Relaxed structures from a DFT study of a neutral Be atom on Ga's site in clean GaAs(001)-β2(2×4)

They can include metastable forms and reference structures, such as a clean host or a free molecule. Learned potentials proposed many of the starting structures, and made any amorphous part.

A slab (As88BeGa75H24, net moment 1 μB), relaxed in r2SCAN+rVV10 with the first 56 atoms held:
188
Lattice="15.9741 0 0 0 15.9741 0 0 0 27.5" pbc="T T F"
H 0.833 0 6
H 3.16 0 6
H 7.154 0 6
H 8.82 0 6
H 11.147 0 6
H 15.141 0 6
H 3.16 3.994 6
H 4.827 3.994 6
H 7.154 3.994 6
H 11.147 3.994 6
H 12.814 3.994 6
H 15.141 3.994 6
H 0.833 7.987 6
H 3.16 7.987 6
H 7.154 7.987 6
H 8.82 7.987 6
H 11.147 7.987 6
H 15.141 7.987 6
H 3.16 11.981 6
H 4.827 11.981 6
H 7.154 11.981 6
H 11.147 11.981 6
H 12.814 11.981 6
H 15.141 11.981 6
As 1.997 0 6.994
As 5.99 0 6.994
As 9.984 0 6.994
As 13.977 0 6.994
As 1.997 3.994 6.994
As 5.99 3.994 6.994
As 9.984 3.994 6.994
As 13.977 3.994 6.994
As 1.997 7.987 6.994
As 5.99 7.987 6.994
As 9.984 7.987 6.994
As 13.977 7.987 6.994
As 1.997 11.981 6.994
As 5.99 11.981 6.994
As 9.984 11.981 6.994
As 13.977 11.981 6.994
Ga 1.997 1.997 8.406
Ga 5.99 1.997 8.406
Ga 9.984 1.997 8.406
Ga 13.977 1.997 8.406
Ga 1.997 5.99 8.406
Ga 5.99 5.99 8.406
Ga 9.984 5.99 8.406
Ga 13.977 5.99 8.406
Ga 1.997 9.984 8.406
Ga 5.99 9.984 8.406
Ga 9.984 9.984 8.406
Ga 13.977 9.984 8.406
Ga 1.997 13.977 8.406
Ga 5.99 13.977 8.406
Ga 9.984 13.977 8.406
Ga 13.977 13.977 8.406
As 0.018 2.015 9.817
As 4.007 1.961 9.825
As 8.012 2.019 9.824
As 12 1.958 9.82
As 0.019 5.972 9.807
As 4.015 6.026 9.805
As 8.004 5.966 9.804
As 11.999 6.03 9.81
As 4.008 9.943 9.827
As 12 9.939 9.821
As 0.018 10.001 9.817
As 8.012 10.004 9.824
As 0.019 13.959 9.807
As 4.015 14.019 9.806
As 8.003 13.955 9.803
As 11.998 14.023 9.81
Ga 0.081 4 11.236
Ga 4.037 4.008 11.195
Ga 12.019 3.999 11.185
Ga 0.039 7.98 11.231
Ga 8.039 7.971 11.224
Ga 0.082 11.987 11.234
Ga 4.03 11.995 11.186
Ga 8.084 11.993 11.243
Ga 12.026 11.987 11.175
Ga 0.039 15.968 11.23
Ga 8.039 15.96 11.224
Ga 12.066 -0.001 11.292
Ga 8.083 4.006 11.253
Ga 4.085 7.968 11.283
Ga 12.066 7.976 11.292
Ga 4.085 15.965 11.283
As 2.062 4.027 12.629
As 6.046 3.993 12.592
As 10.074 4.024 12.641
As 14.028 4.013 12.583
As 2.051 7.953 12.649
As 2.061 12.014 12.629
As 6.043 11.979 12.58
As 10.077 12.012 12.63
As 14.029 12 12.582
As 2.05 15.944 12.648
As 6.077 0.008 12.679
As 10.033 7.941 12.66
As 6.077 7.97 12.68
As 14.056 7.967 12.696
As 10.033 15.956 12.661
As 14.056 15.958 12.695
Ga 2.089 2.016 13.992
Ga 9.966 2.022 14.026
Ga 14.028 2.047 14.025
Ga 2.085 10.001 13.987
Ga 6.056 10.012 14.031
Ga 10.012 9.996 13.985
Ga 14.034 10.032 14.021
Ga 6.057 13.943 14.031
Ga 6.097 2.036 14.067
Ga 6.101 5.944 14.069
Ga 14.028 5.937 14.099
Ga 1.997 5.97 14.132
Ga 14.036 13.927 14.094
Ga 1.992 13.96 14.127
Ga 10.105 13.961 14.124
Ga 10.059 5.959 14.162
As 0.103 2.049 15.358
As 11.986 2.044 15.355
As 4.064 2.053 15.417
As 4.062 5.927 15.434
As 0.105 10.034 15.36
As 4.056 10.032 15.423
As 8.048 10.027 15.428
As 11.994 10.022 15.359
As 4.054 13.923 15.439
As 8.05 13.928 15.444
As 8.045 2.176 15.509
As 8.047 5.805 15.529
As 12.099 5.952 15.592
As 15.966 5.953 15.595
As 12.107 13.948 15.593
As 15.967 13.944 15.598
Ga 4.046 0.01 16.728
Ga 8.06 0.053 16.69
Ga 8.062 7.936 16.692
Ga 4.046 7.98 16.728
Ga 12.263 0.127 16.818
Ga 15.8 0.127 16.818
Ga 12.265 8.098 16.817
Ga 15.799 8.108 16.815
Be 8.005 3.986 16.93
Ga 4.11 11.974 16.947
Ga 12.129 3.868 16.993
Ga 15.885 3.873 16.981
Ga 4.163 3.987 16.96
Ga 12.187 11.857 16.969
Ga 15.885 11.86 16.98
Ga 7.999 11.974 16.95
As 1.958 0.017 18.076
As 6.06 0.007 18.051
As 10.134 0.023 18.065
As 1.957 7.996 18.075
As 6.06 7.98 18.051
As 10.137 7.991 18.066
As 9.912 3.978 18.242
As 14.033 0.714 18.411
As 2.086 3.978 18.364
As 6.179 3.981 18.378
As 14.035 8.693 18.411
As 2.072 11.966 18.387
As 10.036 11.966 18.387
As 14.019 3.236 18.467
As 14.033 11.219 18.478
As 6.053 11.969 18.491
Ga 9.419 1.897 19.407
Ga 2.653 6.118 19.42
Ga 9.442 6.083 19.375
Ga 9.434 9.827 19.446
Ga 2.655 14.122 19.428
Ga 9.453 14.128 19.417
Ga 2.671 1.862 19.452
Ga 2.674 9.832 19.457
Ga 6.058 1.828 19.675
Ga 6.06 6.142 19.658
Ga 6.058 9.75 19.719
Ga 6.059 14.195 19.701
As 4.134 1.258 21.221
As 7.988 1.261 21.203
As 4.126 6.696 21.195
As 7.998 6.693 21.178
As 4.123 9.205 21.237
As 7.993 9.201 21.233
As 4.116 14.723 21.213
As 8.001 14.727 21.21

A slab (As88BeGa75H24, net moment 1 μB), relaxed in r2SCAN+rVV10 with the first 56 atoms held:
188
Lattice="15.9741 0 0 0 15.9741 0 0 0 27.5" pbc="T T F"
H 0.833 0 6
H 3.16 0 6
H 7.154 0 6
H 8.82 0 6
H 11.147 0 6
H 15.141 0 6
H 3.16 3.994 6
H 4.827 3.994 6
H 7.154 3.994 6
H 11.147 3.994 6
H 12.814 3.994 6
H 15.141 3.994 6
H 0.833 7.987 6
H 3.16 7.987 6
H 7.154 7.987 6
H 8.82 7.987 6
H 11.147 7.987 6
H 15.141 7.987 6
H 3.16 11.981 6
H 4.827 11.981 6
H 7.154 11.981 6
H 11.147 11.981 6
H 12.814 11.981 6
H 15.141 11.981 6
As 1.997 0 6.994
As 5.99 0 6.994
As 9.984 0 6.994
As 13.977 0 6.994
As 1.997 3.994 6.994
As 5.99 3.994 6.994
As 9.984 3.994 6.994
As 13.977 3.994 6.994
As 1.997 7.987 6.994
As 5.99 7.987 6.994
As 9.984 7.987 6.994
As 13.977 7.987 6.994
As 1.997 11.981 6.994
As 5.99 11.981 6.994
As 9.984 11.981 6.994
As 13.977 11.981 6.994
Ga 1.997 1.997 8.406
Ga 5.99 1.997 8.406
Ga 9.984 1.997 8.406
Ga 13.977 1.997 8.406
Ga 1.997 5.99 8.406
Ga 5.99 5.99 8.406
Ga 9.984 5.99 8.406
Ga 13.977 5.99 8.406
Ga 1.997 9.984 8.406
Ga 5.99 9.984 8.406
Ga 9.984 9.984 8.406
Ga 13.977 9.984 8.406
Ga 1.997 13.977 8.406
Ga 5.99 13.977 8.406
Ga 9.984 13.977 8.406
Ga 13.977 13.977 8.406
As 0.018 2.024 9.825
As 4.008 1.956 9.827
As 8.013 2.027 9.83
As 12.001 1.954 9.823
As 0.019 5.965 9.812
As 4.016 6.032 9.806
As 8.004 5.96 9.808
As 12 6.036 9.811
As 4.008 9.944 9.827
As 12.001 9.94 9.822
As 0.019 10.008 9.823
As 8.014 10.01 9.829
As 0.018 13.948 9.815
As 8.005 13.942 9.811
As 4.016 14.023 9.805
As 12 14.022 9.812
Ga 0.089 4.004 11.247
Ga 4.039 4.008 11.18
Ga 12.036 4.001 11.176
Ga 0.046 7.981 11.222
Ga 8.054 7.97 11.215
Ga 0.091 11.981 11.248
Ga 4.042 11.998 11.178
Ga 12.039 11.987 11.175
Ga 0.046 15.967 11.221
Ga 8.049 15.959 11.21
Ga 8.105 4.01 11.255
Ga 4.096 7.973 11.275
Ga 12.086 7.981 11.288
Ga 8.11 11.987 11.258
Ga 4.091 15.961 11.279
Ga 12.09 15.968 11.285
As 2.076 4.022 12.634
As 6.052 3.996 12.586
As 10.095 4.033 12.647
As 14.031 4.027 12.601
As 2.063 7.953 12.645
As 2.079 12.023 12.632
As 6.055 11.98 12.586
As 14.031 11.985 12.604
As 10.049 7.948 12.656
As 6.086 7.984 12.676
As 14.07 7.969 12.702
As 10.103 12.003 12.653
As 2.057 15.943 12.651
As 10.049 15.942 12.65
As 6.085 15.972 12.676
As 14.07 15.956 12.703
Ga 2.097 2.013 13.991
Ga 6.066 2.032 14.036
Ga 10.036 2.013 13.987
Ga 14.044 2.05 14.02
Ga 6.071 5.955 14.039
Ga 2.117 10.005 13.969
Ga 6.074 10.016 14.038
Ga 10.069 9.985 14.008
Ga 14.013 10.015 14.047
Ga 6.067 13.941 14.034
Ga 2.012 5.967 14.116
Ga 14.005 5.957 14.119
Ga 14.046 13.923 14.095
Ga 2.005 13.963 14.129
Ga 10.127 13.961 14.126
Ga 10.159 5.972 14.151
As 0.134 10.046 15.336
As 0.117 2.049 15.367
As 4.068 2.048 15.434
As 12.009 2.047 15.372
As 8.064 2.058 15.432
As 8.073 5.929 15.445
As 12.011 9.9 15.449
As 4.071 10.035 15.434
As 8.073 10.04 15.429
As 4.066 13.927 15.45
As 8.066 13.916 15.449
As 4.064 5.937 15.45
As 0.009 5.933 15.579
As 0.004 13.948 15.607
As 12.121 13.949 15.607
As 12.116 6.066 15.666
Ga 4.056 0.005 16.743
Ga 8.077 0.005 16.729
Ga 4.054 7.99 16.741
Ga 8.09 7.989 16.735
Ga 12.295 0.13 16.831
Ga 15.802 0.131 16.824
Be 12.052 8.069 16.753
Ga 15.909 8.088 16.755
Ga 12.209 3.92 16.94
Ga 12.154 11.836 16.945
Ga 15.889 3.87 16.985
Ga 4.123 3.989 16.954
Ga 8.02 3.993 16.958
Ga 15.932 11.857 16.968
Ga 4.127 11.978 16.951
Ga 8.015 11.973 16.955
As 10.214 8.006 18.034
As 13.886 8.781 17.953
As 1.964 0.02 18.091
As 6.069 0.006 18.075
As 10.159 0.022 18.088
As 1.971 8.006 18.125
As 6.07 7.991 18.068
As 14.051 0.725 18.434
As 2.082 3.978 18.394
As 10.062 3.988 18.387
As 14.04 11.184 18.425
As 2.091 11.976 18.4
As 10.047 11.97 18.402
As 14.034 3.252 18.479
As 6.069 3.985 18.498
As 6.069 11.973 18.501
Ga 2.67 6.113 19.45
Ga 9.485 6.157 19.391
Ga 9.466 9.814 19.428
Ga 2.667 14.13 19.441
Ga 9.468 14.125 19.437
Ga 2.685 1.855 19.472
Ga 9.452 1.869 19.463
Ga 2.692 9.86 19.483
Ga 6.07 1.782 19.738
Ga 6.078 6.198 19.715
Ga 6.079 9.764 19.732
Ga 6.071 14.187 19.721
As 4.132 6.719 21.231
As 8.037 6.72 21.204
As 8.027 9.225 21.232
As 4.125 14.709 21.235
As 8.014 14.713 21.234
As 4.132 1.241 21.259
As 8.008 1.247 21.254
As 4.143 9.228 21.258

A slab (As88BeGa75H24, net moment 1 μB), relaxed in r2SCAN+rVV10 with the first 56 atoms held:
188
Lattice="15.9741 0 0 0 15.9741 0 0 0 27.5" pbc="T T F"
H 0.833 0 6
H 3.16 0 6
H 7.154 0 6
H 8.82 0 6
H 11.147 0 6
H 15.141 0 6
H 3.16 3.994 6
H 4.827 3.994 6
H 7.154 3.994 6
H 11.147 3.994 6
H 12.814 3.994 6
H 15.141 3.994 6
H 0.833 7.987 6
H 3.16 7.987 6
H 7.154 7.987 6
H 8.82 7.987 6
H 11.147 7.987 6
H 15.141 7.987 6
H 3.16 11.981 6
H 4.827 11.981 6
H 7.154 11.981 6
H 11.147 11.981 6
H 12.814 11.981 6
H 15.141 11.981 6
As 1.997 0 6.994
As 5.99 0 6.994
As 9.984 0 6.994
As 13.977 0 6.994
As 1.997 3.994 6.994
As 5.99 3.994 6.994
As 9.984 3.994 6.994
As 13.977 3.994 6.994
As 1.997 7.987 6.994
As 5.99 7.987 6.994
As 9.984 7.987 6.994
As 13.977 7.987 6.994
As 1.997 11.981 6.994
As 5.99 11.981 6.994
As 9.984 11.981 6.994
As 13.977 11.981 6.994
Ga 1.997 1.997 8.406
Ga 5.99 1.997 8.406
Ga 9.984 1.997 8.406
Ga 13.977 1.997 8.406
Ga 1.997 5.99 8.406
Ga 5.99 5.99 8.406
Ga 9.984 5.99 8.406
Ga 13.977 5.99 8.406
Ga 1.997 9.984 8.406
Ga 5.99 9.984 8.406
Ga 9.984 9.984 8.406
Ga 13.977 9.984 8.406
Ga 1.997 13.977 8.406
Ga 5.99 13.977 8.406
Ga 9.984 13.977 8.406
Ga 13.977 13.977 8.406
As 0.019 2.02 9.823
As 4.008 1.956 9.827
As 8.014 2.025 9.83
As 12.001 1.953 9.822
As 0.019 5.963 9.812
As 4.016 6.034 9.806
As 8.004 5.96 9.808
As 12 6.037 9.811
As 4.008 9.945 9.827
As 12.002 9.938 9.823
As 0.018 10.004 9.825
As 8.014 10.009 9.83
As 0.018 13.953 9.815
As 4.016 14.017 9.806
As 8.005 13.95 9.811
As 12 14.024 9.812
Ga 0.096 3.998 11.242
Ga 4.041 4.009 11.179
Ga 12.034 4.001 11.174
Ga 0.039 7.974 11.229
Ga 8.054 7.968 11.217
Ga 0.097 11.984 11.24
Ga 4.038 11.995 11.184
Ga 8.104 11.994 11.25
Ga 12.038 11.987 11.172
Ga 0.041 15.97 11.228
Ga 8.057 15.964 11.219
Ga 8.106 4.008 11.253
Ga 4.094 7.975 11.275
Ga 12.089 7.98 11.29
Ga 4.097 15.958 11.273
Ga 12.09 15.969 11.288
As 2.079 4.028 12.634
As 6.054 3.992 12.584
As 10.094 4.032 12.645
As 14.036 4.012 12.589
As 2.06 7.959 12.646
As 2.074 12.012 12.641
As 6.054 11.978 12.585
As 10.094 12.011 12.641
As 14.039 11.997 12.588
As 2.063 15.933 12.645
As 10.052 7.947 12.659
As 6.085 7.983 12.676
As 14.064 7.953 12.717
As 10.058 15.95 12.663
As 6.086 15.969 12.677
As 14.064 15.967 12.716
Ga 2.114 2.007 13.97
Ga 6.073 2.029 14.035
Ga 10.069 2.023 14.006
Ga 14.01 2.06 14.044
Ga 6.071 5.951 14.036
Ga 2.098 9.998 13.992
Ga 6.067 10.016 14.037
Ga 10.037 9.995 13.989
Ga 14.044 10.028 14.021
Ga 6.068 13.937 14.036
Ga 14.005 5.919 14.122
Ga 2.011 5.978 14.117
Ga 14.047 13.926 14.093
Ga 2.006 13.956 14.13
Ga 10.127 13.958 14.127
Ga 10.161 5.971 14.151
As 0.13 2.04 15.338
As 4.071 2.042 15.431
As 8.072 2.057 15.426
As 12.007 2.142 15.449
As 4.066 5.936 15.447
As 8.072 5.923 15.442
As 0.117 10.033 15.367
As 4.069 10.032 15.436
As 8.064 10.04 15.434
As 12.01 10.001 15.375
As 4.068 13.917 15.452
As 8.067 13.91 15.451
As 0.009 5.971 15.582
As 0.004 13.933 15.605
As 12.123 13.943 15.606
As 12.115 5.857 15.672
Ga 8.076 0.004 16.724
Ga 4.059 7.987 16.742
Ga 8.081 7.982 16.728
Ga 4.062 15.971 16.739
Ga 12.243 0.137 16.8
Ga 15.845 0.122 16.803
Ga 12.294 8.054 16.804
Ga 15.803 8.112 16.822
Ga 0.039 3.893 16.931
Be 11.973 3.902 16.89
Ga 4.128 3.985 16.945
Ga 8.027 3.986 16.959
Ga 12.209 11.843 16.974
Ga 15.889 11.851 16.987
Ga 4.124 11.97 16.959
Ga 8.017 11.97 16.963
As 13.896 3.165 17.985
As 1.975 0.002 18.097
As 6.071 0 18.073
As 10.151 0.007 18.096
As 1.966 8.005 18.088
As 6.071 7.985 18.072
As 10.165 7.994 18.08
As 10.111 3.975 18.33
As 14.047 0.745 18.37
As 2.098 3.976 18.417
As 14.042 8.68 18.422
As 2.082 11.96 18.398
As 10.054 11.959 18.403
As 6.068 3.981 18.493
As 14.046 11.206 18.494
As 6.07 11.965 18.507
Ga 9.461 1.886 19.434
Ga 2.666 6.145 19.441
Ga 9.482 6.097 19.398
Ga 2.672 14.102 19.445
Ga 9.467 14.107 19.443
Ga 2.688 1.836 19.475
Ga 2.687 9.837 19.473
Ga 9.454 9.825 19.466
Ga 6.074 1.779 19.733
Ga 6.074 6.189 19.715
Ga 6.076 9.754 19.742
Ga 6.076 14.183 19.722
As 8.022 1.262 21.235
As 4.129 6.713 21.233
As 8.033 6.685 21.207
As 4.128 14.702 21.235
As 8.018 14.726 21.234
As 4.139 1.235 21.26
As 4.136 9.22 21.259
As 8.015 9.195 21.255

A slab (As88BeGa75H24, net moment 1 μB), relaxed in r2SCAN+rVV10 with the first 56 atoms held:
188
Lattice="15.9741 0 0 0 15.9741 0 0 0 27.5" pbc="T T F"
H 0.833 0 6
H 3.16 0 6
H 7.154 0 6
H 8.82 0 6
H 11.147 0 6
H 15.141 0 6
H 3.16 3.994 6
H 4.827 3.994 6
H 7.154 3.994 6
H 11.147 3.994 6
H 12.814 3.994 6
H 15.141 3.994 6
H 0.833 7.987 6
H 3.16 7.987 6
H 7.154 7.987 6
H 8.82 7.987 6
H 11.147 7.987 6
H 15.141 7.987 6
H 3.16 11.981 6
H 4.827 11.981 6
H 7.154 11.981 6
H 11.147 11.981 6
H 12.814 11.981 6
H 15.141 11.981 6
As 1.997 0 6.994
As 5.99 0 6.994
As 9.984 0 6.994
As 13.977 0 6.994
As 1.997 3.994 6.994
As 5.99 3.994 6.994
As 9.984 3.994 6.994
As 13.977 3.994 6.994
As 1.997 7.987 6.994
As 5.99 7.987 6.994
As 9.984 7.987 6.994
As 13.977 7.987 6.994
As 1.997 11.981 6.994
As 5.99 11.981 6.994
As 9.984 11.981 6.994
As 13.977 11.981 6.994
Ga 1.997 1.997 8.406
Ga 5.99 1.997 8.406
Ga 9.984 1.997 8.406
Ga 13.977 1.997 8.406
Ga 1.997 5.99 8.406
Ga 5.99 5.99 8.406
Ga 9.984 5.99 8.406
Ga 13.977 5.99 8.406
Ga 1.997 9.984 8.406
Ga 5.99 9.984 8.406
Ga 9.984 9.984 8.406
Ga 13.977 9.984 8.406
Ga 1.997 13.977 8.406
Ga 5.99 13.977 8.406
Ga 9.984 13.977 8.406
Ga 13.977 13.977 8.406
As 0.018 2.017 9.817
As 4.01 1.977 9.829
As 8.009 2.033 9.829
As 12.001 1.958 9.817
As 0.019 5.974 9.806
As 4.015 6.026 9.806
As 8.004 5.969 9.805
As 12 6.032 9.806
As 4.01 9.932 9.829
As 12 9.94 9.817
As 0.018 9.999 9.817
As 8.01 9.99 9.828
As 0.018 13.958 9.806
As 4.014 14.016 9.802
As 8.003 13.953 9.802
As 11.999 14.02 9.806
Ga 0.088 4.002 11.236
Ga 4.075 4.019 11.22
Ga 12.019 4.002 11.178
Ga 0.048 7.98 11.233
Ga 7.991 7.961 11.25
Ga 0.083 11.985 11.231
Ga 4.031 11.988 11.177
Ga 8.078 11.986 11.236
Ga 12.025 11.986 11.172
Ga 0.04 15.968 11.225
Ga 8.032 15.965 11.209
Ga 8.034 4.018 11.272
Ga 4.12 7.962 11.3
Ga 12.066 7.979 11.286
Ga 4.08 15.967 11.265
Ga 12.073 15.97 11.28
As 2.07 4.037 12.623
As 10.065 4.035 12.621
As 14.029 4.014 12.576
As 2.061 7.946 12.643
As 10.029 7.946 12.642
As 2.063 12.009 12.624
As 6.041 11.963 12.577
As 10.075 12.008 12.624
As 14.028 11.998 12.577
As 2.051 15.945 12.642
As 10.036 15.945 12.641
As 6.069 0.013 12.663
As 6.043 4.127 12.664
As 6.069 7.854 12.746
As 14.056 7.968 12.688
As 14.057 15.958 12.69
Ga 2.088 2.023 13.977
Ga 10.007 2.022 13.975
Ga 14.035 2.049 14.014
Ga 6.049 2.083 13.991
Be 6.048 5.956 14.014
Ga 2.09 9.992 13.979
Ga 6.048 9.957 13.989
Ga 10.007 9.99 13.979
Ga 14.035 10.03 14.015
Ga 6.05 13.94 14.012
Ga 14.036 5.939 14.089
Ga 2.045 5.972 14.145
Ga 10.051 5.969 14.143
Ga 14.037 13.926 14.085
Ga 1.99 13.959 14.114
Ga 10.108 13.957 14.113
As 4.18 5.936 15.328
As 7.919 5.928 15.326
As 11.991 2.04 15.35
As 0.106 2.051 15.351
As 4.061 2.055 15.408
As 8.037 2.063 15.408
As 0.106 10.031 15.351
As 4.064 10.023 15.411
As 8.034 10.031 15.41
As 11.992 10.019 15.353
As 4.052 13.921 15.427
As 8.047 13.913 15.427
As 0.005 5.955 15.582
As 12.094 5.958 15.579
As 12.108 13.946 15.586
As 15.966 13.942 15.588
Ga 4.039 0.009 16.71
Ga 8.058 0.008 16.702
Ga 4.05 7.942 16.677
Ga 8.043 7.942 16.667
Ga 12.276 0.122 16.809
Ga 15.795 0.126 16.802
Ga 12.272 8.099 16.813
Ga 15.796 8.104 16.805
Ga 4.114 4.04 16.884
Ga 7.984 4.039 16.891
Ga 4.106 11.966 16.926
Ga 7.993 11.965 16.933
Ga 12.189 3.877 16.959
Ga 15.881 3.879 16.967
Ga 12.191 11.854 16.96
Ga 15.881 11.856 16.966
As 6.05 0.004 18.043
As 1.968 7.991 18.043
As 6.05 7.989 18.038
As 10.123 7.992 18.039
As 1.953 0.016 18.063
As 10.139 0.017 18.061
As 2.081 3.99 18.345
As 10.018 3.992 18.346
As 14.037 0.709 18.408
As 14.037 8.694 18.409
As 2.07 11.964 18.369
As 10.031 11.965 18.372
As 14.033 3.236 18.47
As 6.047 3.991 18.455
As 14.034 11.22 18.472
As 6.048 11.97 18.476
Ga 2.673 1.868 19.425
Ga 9.423 1.868 19.424
Ga 2.649 6.129 19.407
Ga 9.445 6.13 19.407
Ga 2.674 9.829 19.427
Ga 9.421 9.829 19.426
Ga 2.648 14.118 19.412
Ga 9.449 14.119 19.412
Ga 6.048 1.792 19.696
Ga 6.049 6.196 19.684
Ga 6.048 9.757 19.706
Ga 6.049 14.188 19.692
As 4.112 1.249 21.217
As 7.985 1.25 21.218
As 4.105 6.715 21.202
As 7.992 6.715 21.204
As 4.109 9.222 21.226
As 7.987 9.223 21.226
As 4.104 14.715 21.203
As 7.994 14.716 21.204

A slab (As88BeGa75H24, net moment 1 μB), relaxed in r2SCAN+rVV10 with the first 56 atoms held:
188
Lattice="15.9741 0 0 0 15.9741 0 0 0 27.5" pbc="T T F"
H 0.833 0 6
H 3.16 0 6
H 7.154 0 6
H 8.82 0 6
H 11.147 0 6
H 15.141 0 6
H 3.16 3.994 6
H 4.827 3.994 6
H 7.154 3.994 6
H 11.147 3.994 6
H 12.814 3.994 6
H 15.141 3.994 6
H 0.833 7.987 6
H 3.16 7.987 6
H 7.154 7.987 6
H 8.82 7.987 6
H 11.147 7.987 6
H 15.141 7.987 6
H 3.16 11.981 6
H 4.827 11.981 6
H 7.154 11.981 6
H 11.147 11.981 6
H 12.814 11.981 6
H 15.141 11.981 6
As 1.997 0 6.994
As 5.99 0 6.994
As 9.984 0 6.994
As 13.977 0 6.994
As 1.997 3.994 6.994
As 5.99 3.994 6.994
As 9.984 3.994 6.994
As 13.977 3.994 6.994
As 1.997 7.987 6.994
As 5.99 7.987 6.994
As 9.984 7.987 6.994
As 13.977 7.987 6.994
As 1.997 11.981 6.994
As 5.99 11.981 6.994
As 9.984 11.981 6.994
As 13.977 11.981 6.994
Ga 1.997 1.997 8.406
Ga 5.99 1.997 8.406
Ga 9.984 1.997 8.406
Ga 13.977 1.997 8.406
Ga 1.997 5.99 8.406
Ga 5.99 5.99 8.406
Ga 9.984 5.99 8.406
Ga 13.977 5.99 8.406
Ga 1.997 9.984 8.406
Ga 5.99 9.984 8.406
Ga 9.984 9.984 8.406
Ga 13.977 9.984 8.406
Ga 1.997 13.977 8.406
Ga 5.99 13.977 8.406
Ga 9.984 13.977 8.406
Ga 13.977 13.977 8.406
As 0.018 2.018 9.816
As 4.007 1.962 9.823
As 8.015 2.033 9.829
As 11.997 1.971 9.822
As 0.02 5.973 9.805
As 4.015 6.028 9.803
As 8.004 5.968 9.806
As 12 6.03 9.809
As 4.007 9.945 9.824
As 11.998 9.931 9.823
As 0.019 10 9.816
As 8.016 9.991 9.829
As 0.019 13.957 9.806
As 4.014 14.016 9.803
As 8.003 13.953 9.803
As 11.999 14.019 9.806
Ga 0.073 4.001 11.235
Ga 4.037 4.009 11.191
Ga 11.98 4.01 11.206
Ga 0.029 7.98 11.23
Ga 8.085 7.962 11.248
Ga 0.079 11.985 11.232
Ga 4.03 11.995 11.185
Ga 8.089 11.987 11.237
Ga 12.022 11.981 11.168
Ga 0.036 15.969 11.224
Ga 8.044 15.966 11.21
Ga 12.069 0.001 11.274
Ga 8.128 4.015 11.27
Ga 4.086 7.971 11.278
Ga 12.026 7.97 11.308
Ga 4.08 15.961 11.273
As 2.06 4.029 12.623
As 6.055 4.003 12.576
As 14.019 4.021 12.574
As 2.049 7.954 12.642
As 2.06 12.013 12.627
As 6.045 11.977 12.577
As 10.078 11.995 12.63
As 14.025 11.997 12.578
As 2.048 15.942 12.644
As 10.04 15.959 12.645
As 6.074 0 12.663
As 10.077 4.153 12.707
As 10.038 7.835 12.725
As 6.081 7.975 12.664
As 14.044 7.962 12.683
As 14.053 15.959 12.687
Ga 10.017 2.069 13.945
Ga 10.016 9.944 13.949
Ga 2.081 2.017 13.981
Ga 6.06 2.038 14.024
Ga 14.027 2.054 14.008
Ga 2.082 9.999 13.983
Ga 6.059 10.007 14.027
Ga 14.024 10.023 14.009
Ga 6.054 13.941 14.022
Ga 13.981 5.939 14.103
Ga 1.989 5.972 14.122
Ga 6.108 5.953 14.054
Be 10.091 5.968 14.092
Ga 14.034 13.927 14.082
Ga 1.986 13.959 14.122
Ga 10.114 13.958 14.109
As 11.986 2.043 15.345
As 0.1 2.051 15.349
As 8.184 5.925 15.335
As 0.1 10.031 15.349
As 11.984 10.013 15.349
As 4.056 2.051 15.414
As 8.059 2.065 15.411
As 4.066 5.936 15.423
As 4.056 10.032 15.417
As 8.058 10.031 15.415
As 4.051 13.923 15.432
As 8.054 13.914 15.43
As 11.972 5.961 15.481
As 15.949 5.955 15.574
As 12.109 13.947 15.588
As 15.96 13.943 15.593
Ga 4.038 0.005 16.722
Ga 8.067 0.01 16.703
Ga 8.077 7.942 16.673
Ga 4.042 7.983 16.725
Ga 12.276 0.13 16.803
Ga 15.787 0.13 16.806
Ga 12.271 8.051 16.761
Ga 15.787 8.102 16.798
Ga 12.193 3.928 16.902
Ga 4.109 3.995 16.935
Ga 8.015 4.038 16.897
Ga 4.105 11.973 16.938
Ga 8.003 11.967 16.936
Ga 15.873 3.882 16.96
Ga 12.192 11.846 16.953
Ga 15.87 11.852 16.969
As 6.056 0.004 18.044
As 6.069 7.979 18.031
As 1.948 0.016 18.069
As 10.145 0.02 18.064
As 1.948 7.999 18.066
As 10.149 8 18.055
As 14.03 0.731 18.407
As 14.013 3.261 18.444
As 2.065 3.983 18.368
As 10.043 3.99 18.357
As 14.017 8.669 18.386
As 2.064 11.967 18.374
As 10.038 11.967 18.376
As 6.068 3.993 18.456
As 14.026 11.201 18.472
As 6.054 11.97 18.476
Ga 2.667 1.859 19.441
Ga 9.435 1.873 19.431
Ga 2.648 6.129 19.414
Ga 9.454 6.131 19.404
Ga 2.669 9.838 19.441
Ga 9.436 9.832 19.436
Ga 2.649 14.119 19.416
Ga 9.456 14.12 19.412
Ga 6.059 1.789 19.699
Ga 6.056 6.196 19.689
Ga 6.062 9.753 19.699
Ga 6.057 14.187 19.694
As 4.122 1.248 21.222
As 7.992 1.248 21.221
As 4.11 6.716 21.203
As 7.999 6.716 21.204
As 4.124 9.222 21.221
As 7.99 9.223 21.228
As 4.111 14.714 21.204
As 8 14.715 21.206
